Relaxed crystal structures

Ta2O2N (P-6m2), relaxed in r2SCAN:
{"group": "P-6m2", "cell": {"a": 2.958, "c": 8.43}, "sites": [["Ta", "2g", 0, 0, 0.1707], ["O", "2h", "1/3", "2/3", 0.3074], ["N", "1c", "1/3", "2/3", 0]]}

Ta2O2N (C2221), relaxed in r2SCAN:
{"group": "C222_1", "cell": {"a": 5.074, "b": 8.78, "c": 10.429}, "sites": [["Ta", "4a", 0.3228, 0, 0], ["Ta", "8c", 0.8271, 0.1649, 0.0001], ["Ta", "4b", 0, 0.3068, 0.25], ["O", "8c", 0.6513, 0.9921, 0.125], ["O", "8c", 0.6788, 0.3315, 0.1294], ["N", "8c", 0.1615, 0.1682, 0.127]]}

Ta2O2N (P63/m), relaxed in r2SCAN:
{"group": "P6_3/m", "cell": {"a": 5.078, "c": 31.28}, "sites": [["Ta", "2b", 0, 0, 0], ["Ta", "4f", "1/3", "2/3", 0.0665], ["Ta", "12i", 0.3332, 0.0031, 0.158], ["Ta", "6h", 0.3333, 0.0002, 0.25], ["O", "12i", 0.0413, 0.3305, 0.0374], ["O", "12i", 0.6457, -0.0194, 0.1162], ["N", "12i", 0.665, -0.0016, 0.2038]]}

Ta2O2N (P-6), relaxed in r2SCAN:
{"group": "P-6", "cell": {"a": 5.076, "c": 31.296}, "sites": [["Ta", "3j", 0.6669, 0.9942, 0], ["O", "6l", 0.3541, 0.0191, 0.0418], ["Ta", "2i", "2/3", "1/3", 0.0913], ["O", "6l", 0.9587, 0.6695, 0.1205], ["Ta", "2g", 0, 0, 0.1579], ["O", "6l", 0.0411, 0.3305, 0.1953], ["Ta", "2h", "1/3", "2/3", 0.2244], ["O", "6l", 0.6458, 0.9807, 0.274], ["Ta", "6l", 0.3332, 0.0031, 0.3159], ["N", "6l", 0.6651, 0.9985, 0.3615], ["Ta", "6l", 0.3333, 0.0001, 0.4077], ["N", "6l", 0.6666, -0.0001, 0.4538], ["Ta", "3k", 0.3333, 0, 0.5]]}

Ta2O2N (P63/m), relaxed in r2SCAN:
{"group": "P6_3/m", "cell": {"a": 5.072, "c": 31.373}, "sites": [["Ta", "2b", 0, 0, 0], ["Ta", "4f", "1/3", "2/3", 0.066], ["Ta", "4f", "1/3", "2/3", 0.1605], ["Ta", "4f", "2/3", "1/3", 0.157], ["Ta", "4e", 0, 0, 0.157], ["Ta", "2a", 0, 0, 0.25], ["Ta", "2c", "1/3", "2/3", 0.25], ["Ta", "2d", "2/3", "1/3", 0.25], ["O", "12i", 0.0386, 0.3293, 0.0374], ["O", "12i", 0.6462, 0.9805, 0.1165], ["N", "12i", 0.6701, 0.0034, 0.2039]]}

Ta2O2N (P3), relaxed in r2SCAN:
{"group": "P3", "cell": {"a": 5.061, "c": 23.297}, "sites": [["Ta", "1b", "1/3", "2/3", 0.0001], ["Ta", "1c", "2/3", "1/3", 0], ["O", "3d", 0.322, 0.0008, 0.0498], ["O", "3d", 0.6782, -0.0008, 0.9506], ["Ta", "1a", 0, 0, 0.1021], ["Ta", "1a", 0, 0, 0.8977], ["O", "3d", 0.2925, 0.3306, 0.1502], ["O", "3d", 0.7071, 0.6692, 0.8502], ["Ta", "1b", "1/3", "2/3", 0.1908], ["Ta", "1c", "2/3", "1/3", 0.8092], ["O", "3d", 0.334, 0.9799, 0.2565], ["O", "3d", 0.666, 0.021, 0.744], ["Ta", "1a", 0, 0, 0.3116], ["Ta", "1b", "1/3", "2/3", 0.3166], ["Ta", "1c", "2/3", "1/3", 0.3117], ["N", "3d", 0.3333, 0.0031, 0.3741], ["Ta", "1a", 0, 0, 0.4369], ["Ta", "1b", "1/3", "2/3", 0.4377], ["Ta", "1c", "2/3", "1/3", 0.4368], ["N", "3d", 0.3328, 0.0003, 0.4975], ["Ta", "1a", 0, 0, 0.5627], ["Ta", "1b", "1/3", "2/3", 0.5628], ["Ta", "1c", "2/3", "1/3", 0.5616], ["N", "3d", 0.6667, -0.0047, 0.6276], ["Ta", "1a", 0, 0, 0.6887], ["Ta", "1b", "1/3", "2/3", 0.6886], ["Ta", "1c", "2/3", "1/3", 0.6834]]}

Ta2O2N (P-3), relaxed in r2SCAN:
{"group": "P-3", "cell": {"a": 5.058, "c": 15.751}, "sites": [["Ta", "1a", 0, 0, 0], ["Ta", "2d", "1/3", "2/3", 0.1316], ["Ta", "2d", "1/3", "2/3", 0.3207], ["Ta", "2d", "2/3", "1/3", 0.3131], ["Ta", "2c", 0, 0, 0.3131], ["Ta", "1b", 0, 0, 0.5], ["Ta", "2d", "1/3", "2/3", 0.5017], ["O", "6g", 0.0367, 0.3292, 0.0745], ["O", "6g", 0.6457, 0.9799, 0.2324], ["N", "6g", 0.6712, 0.004, 0.4043]]}

Ta2O2N (P1), relaxed in r2SCAN:
{"group": "P1", "cell": {"a": 5.069, "b": 5.071, "c": 23.219, "alpha": 87.52, "beta": 93.65, "gamma": 119.79}, "sites": [["Ta", "1a", 0.352, 0.648, 0], ["Ta", "1a", 0.6489, 0.3543, -0.0003], ["O", "1a", 0.3558, 0.0016, 0.0485], ["O", "1a", 0.0147, 0.3408, 0.0488], ["O", "1a", 0.7236, 0.7066, 0.0515], ["O", "1a", 0.6452, 0.0011, 0.9511], ["O", "1a", 0.9865, 0.6617, 0.9508], ["O", "1a", 0.2773, 0.2958, 0.9482], ["Ta", "1a", 0.0639, 0.0301, 0.1001], ["Ta", "1a", 0.9369, -0.0282, 0.8997], ["O", "1a", 0.3658, 0.3609, 0.1486], ["O", "1a", 0.7473, 0.9848, 0.1504], ["O", "1a", 0.1176, 0.7399, 0.1508], ["O", "1a", 0.6337, 0.6425, 0.851], ["O", "1a", 0.2521, 0.0147, 0.8491], ["O", "1a", 0.8857, 0.2634, 0.8487], ["Ta", "1a", 0.4207, 0.6915, 0.1902], ["Ta", "1a", 0.5803, 0.3105, 0.8101], ["O", "1a", 0.4395, 0.9999, 0.2562], ["O", "1a", 0.1242, 0.3725, 0.2561], ["O", "1a", 0.7502, 0.6829, 0.2562], ["O", "1a", 0.5615, 0.0032, 0.7424], ["O", "1a", 0.8754, 0.6296, 0.7425], ["O", "1a", 0.2501, 0.3184, 0.7424], ["Ta", "1a", 0.7893, 0.0176, 0.313], ["Ta", "1a", 0.1161, 0.6812, 0.313], ["Ta", "1a", 0.4525, 0.3445, 0.313], ["N", "1a", 0.4684, 0.0085, 0.3745], ["N", "1a", 0.1365, 0.345, 0.3745], ["N", "1a", 0.8001, 0.6766, 0.3745], ["Ta", "1a", 0.8179, 0.0058, 0.437], ["Ta", "1a", 0.151, 0.6724, 0.437], ["Ta", "1a", 0.4845, 0.3389, 0.437], ["N", "1a", 0.5004, 0.0005, 0.4993], ["N", "1a", 0.1664, 0.3346, 0.4993], ["N", "1a", 0.8342, 0.6685, 0.4993], ["Ta", "1a", 0.8498, -0.0032, 0.562], ["Ta", "1a", 0.1831, 0.6635, 0.562], ["Ta", "1a", 0.5163, 0.3302, 0.5612], ["N", "1a", 0.5323, -0.0106, 0.6243], ["N", "1a", 0.1961, 0.3257, 0.6242], ["N", "1a", 0.8684, 0.6618, 0.6243], ["Ta", "1a", 0.8819, -0.0122, 0.6876], ["Ta", "1a", 0.2151, 0.6544, 0.6875], ["Ta", "1a", 0.5473, 0.3216, 0.6826]]}

Ta2O2N (P1), no spin, relaxed in r2SCAN:
{"group": "P1", "cell": {"a": 5.083, "b": 5.079, "c": 10.407, "alpha": 89.98, "beta": 90.34, "gamma": 120.09}, "sites": [["O", "1a", 0.04, 0.3333, 0], ["O", "1a", 0.6591, 0.7039, -0.0028], ["O", "1a", 0.2877, 0.9565, -0.0003], ["Ta", "1a", 0.3522, 0.6899, 0.1077], ["Ta", "1a", -0.0036, 0.0086, 0.9087], ["N", "1a", 0.6472, 0.9855, 0.2347], ["O", "1a", 0.0053, 0.659, 0.2339], ["O", "1a", 0.3239, 0.3455, 0.2335], ["O", "1a", 0.6835, -0.0028, 0.7636], ["O", "1a", -0.0053, 0.6805, 0.7619], ["O", "1a", 0.3092, 0.3078, 0.7633], ["Ta", "1a", 0.3243, -0.004, 0.3607], ["Ta", "1a", -0.0174, 0.3192, 0.3604], ["Ta", "1a", 0.6597, 0.6607, 0.3609], ["Ta", "1a", 0.3297, -0.0057, 0.6363], ["Ta", "1a", -0.0057, 0.3323, 0.636], ["Ta", "1a", 0.658, 0.658, 0.6363], ["N", "1a", 0.6582, -0.008, 0.4997], ["N", "1a", -0.0066, 0.6621, 0.4999], ["N", "1a", 0.3238, 0.3271, 0.4999]]}

Ta2O2N (P-6c2), relaxed in r2SCAN:
{"group": "P-6c2", "cell": {"a": 5.073, "c": 31.383}, "sites": [["Ta", "2a", 0, 0, 0], ["Ta", "4h", "1/3", "2/3", 0.0671], ["Ta", "12l", 0.3332, 0.0031, 0.1583], ["Ta", "6k", 0.3333, 0.0002, 0.25], ["O", "12l", 0.0421, 0.3294, 0.0379], ["O", "12l", 0.6459, 0.9809, 0.1165], ["N", "12l", 0.665, 0.9985, 0.2039]]}

Ta2O2N (P21/m), no spin, relaxed in r2SCAN:
{"group": "P2_1/m", "cell": {"a": 5.122, "b": 32.659, "c": 5.151, "beta": 120.02}, "sites": [["Ta", "2a", 0, 0, 0], ["Ta", "4f", 0.6626, 0.0579, 0.3238], ["Ta", "4f", -0.0161, 0.1595, 0.3264], ["Ta", "4f", 0.3159, 0.1594, 0.9877], ["Ta", "4f", 0.6441, 0.1593, 0.6543], ["Ta", "2e", -0.0042, 0.25, 0.3355], ["Ta", "2e", 0.3144, 0.25, -0.0251], ["Ta", "2e", 0.6351, 0.25, 0.656], ["N", "4f", 0.3131, 0.0393, 0.2923], ["O", "4f", 0.9679, 0.0364, 0.6749], ["O", "4f", 0.6869, 0.0354, 0.0082], ["O", "4f", 1.3142, 0.1237, 0.6572], ["N", "4f", 0.6485, 0.1227, 0.3232], ["O", "4f", -0.0202, 0.1255, -0.0108], ["O", "4f", 0.9816, 0.2057, 0.989], ["O", "4f", 0.6479, 0.2046, 0.3225], ["N", "4f", 0.3151, 0.2061, 0.6565]]}

Ta2O2N (P21/m), no spin, relaxed in r2SCAN:
{"group": "P2_1/m", "cell": {"a": 5.095, "b": 31.418, "c": 5.082, "beta": 119.96}, "sites": [["Ta", "2a", 0, 0, 0], ["Ta", "4f", 0.6731, 0.0658, 0.3322], ["Ta", "4f", 0.0143, 0.1571, 0.3871], ["Ta", "4f", 0.3387, 0.1571, 1.0494], ["Ta", "4f", 0.6767, 0.1565, 0.7223], ["Ta", "2e", 0.0195, 0.25, 0.394], ["Ta", "2e", 0.334, 0.25, 0.0514], ["Ta", "2e", 0.6767, 0.25, 0.7091], ["O", "4f", 0.3364, 0.0372, 0.0509], ["O", "4f", 0.7208, 0.0388, 0.6847], ["O", "4f", 0.9652, 0.0357, 0.3016], ["O", "4f", 0.9933, 0.1166, 0.6984], ["N", "4f", 0.6761, 0.1181, 0.0662], ["O", "4f", 0.3605, 0.1164, 0.3845], ["N", "4f", 1.0076, 0.2045, 0.7164], ["O", "4f", 0.6766, 0.2043, 0.0534], ["N", "4f", 0.3458, 0.2045, 0.3857]]}

Ta2O2N (C2), relaxed in r2SCAN:
{"group": "C2", "cell": {"a": 22.588, "b": 5.08, "c": 8.792, "beta": 112.91}, "sites": [["Ta", "4c", 0.0691, -0.0021, 0.0658], ["Ta", "4c", 0.0689, 0.0014, 0.4039], ["Ta", "4c", 0.0689, 0.0044, 0.7357], ["Ta", "4c", 0.0687, 0.5, 0.5664], ["Ta", "4c", 0.069, 0.5011, 0.9038], ["Ta", "4c", 0.0688, 0.5042, 0.2364], ["Ta", "4c", 0.1961, 0.6861, 0.8807], ["Ta", "4c", 0.2048, 0.1585, 0.3601], ["O", "4c", 0.1315, 0.3251, 0.4559], ["O", "4c", 0.1328, 0.3255, 0.1448], ["O", "4c", 0.132, 0.3523, 0.7973], ["O", "4c", 0.1324, 0.8276, 0.6414], ["O", "4c", 0.133, 0.856, 0.3004], ["O", "4c", 0.247, 0.5438, 0.7497], ["O", "4c", 0.2488, 0.4846, 0.0642], ["O", "4c", 0.25, 0.4761, 0.4385], ["N", "2a", 0, 0.3354, 0], ["N", "2b", 0, 0.8323, 0.5], ["N", "4c", 0.0004, 0.3364, 0.3332], ["N", "4c", 0.0003, 0.835, 0.1681], ["N", "4c", 0.1321, 0.8311, 0.9621]]}
